Relaxed point defects in YMoN2 (Pnma)

Each is one defect in a periodic cell, named by the atoms that it adds and removes. Nearby atoms may have rearranged, and its site needn't be the most stable one. Unless it was free, the lattice is the bulk crystal's, which may come from another functional.

Be in place of one N atom (BeMo24N47Y24, net moment 0.8 μB), relaxed in r2SCAN:
96
Lattice="-5.7046 -9.5689 0 0 -19.1378 0 11.4093 9.5689 10.5476" pbc="T T T"
N -1.372 -18.34 0.085
N -1.376 -15.145 0.069
N -1.372 -11.962 0.075
N -1.372 -8.771 0.064
N -1.372 -5.581 0.075
N -1.376 -2.398 0.069
Mo -2.484 -23.132 0.975
Mo -2.48 -19.941 0.97
Mo -2.48 -16.74 0.97
Mo -2.484 -13.549 0.975
Mo -2.49 -10.378 0.966
Mo -2.49 -7.165 0.966
Y 0.448 -15.126 1.519
Y 0.462 -8.771 1.547
Y 0.448 -2.417 1.519
Y 0.452 -18.34 1.578
Y 0.453 -11.954 1.553
Y 0.453 -5.589 1.553
N -0.949 -19.95 2.613
N -0.949 -16.731 2.613
N 1.93 -16.708 2.624
N -0.942 -13.543 2.636
N 1.918 -13.542 2.636
N -0.921 -10.366 2.625
N 1.925 -10.36 2.643
N -0.921 -7.177 2.625
N 1.925 -7.183 2.643
N -0.942 -4 2.636
N 1.918 -4 2.636
N 1.93 -0.835 2.624
Y 3.301 -15.153 3.73
Y 3.291 -11.968 3.727
Y 3.321 -8.771 3.726
Y 3.291 -5.575 3.727
Y 3.301 -2.39 3.73
Y 3.392 0.797 3.653
Mo 0.354 -20.131 4.249
Mo 0.354 -16.55 4.249
Mo 0.358 -13.514 4.302
Mo 0.376 -10.357 4.31
Mo 0.376 -7.186 4.31
Mo 0.358 -4.029 4.302
Be 1.269 -18.34 4.995
N 1.461 -15.082 5.195
N 1.478 -11.949 5.204
N 1.493 -8.771 5.204
N 1.478 -5.594 5.204
N 1.461 -2.461 5.195
N 4.226 -16.762 5.341
N 4.226 -0.781 5.341
N 4.223 -13.567 5.357
N 4.261 -10.367 5.377
N 4.261 -7.176 5.377
N 4.223 -3.976 5.357
Mo 5.345 0.797 6.243
Mo 5.336 -15.166 6.25
Mo 5.336 -12.007 6.268
Mo 5.336 -5.536 6.268
Mo 5.336 -2.377 6.25
Mo 5.21 -8.771 6.359
Y 2.405 -13.542 6.829
Y 2.395 -10.378 6.825
Y 2.395 -7.165 6.825
Y 2.405 -4.001 6.829
Y 2.427 -19.974 6.861
Y 2.427 -16.707 6.861
N 3.783 -18.34 7.911
N 6.642 -15.159 7.918
N 3.791 -15.145 7.906
N 3.788 -11.963 7.922
N 6.652 -11.971 7.927
N 3.793 -8.771 7.905
N 6.635 -8.771 7.88
N 3.788 -5.58 7.922
N 6.652 -5.572 7.927
N 3.791 -2.398 7.906
N 6.642 -2.384 7.918
N 6.644 0.797 7.911
Y 5.262 -16.747 9.005
Y 5.26 -13.561 9.002
Y 5.27 -10.387 9.027
Y 5.27 -7.156 9.027
Y 5.26 -3.982 9.002
Y 5.262 -0.796 9.005
Mo 8.192 -11.972 9.587
Mo 8.199 -8.771 9.581
Mo 8.192 -5.571 9.587
Mo 8.195 -2.391 9.577
Mo 8.185 0.797 9.59
Mo 8.195 3.986 9.577
N 7.08 -16.743 10.477
N 7.083 -13.556 10.474
N 7.091 -10.369 10.476
N 7.091 -7.174 10.476
N 7.083 -3.987 10.474
N 7.08 -0.8 10.477
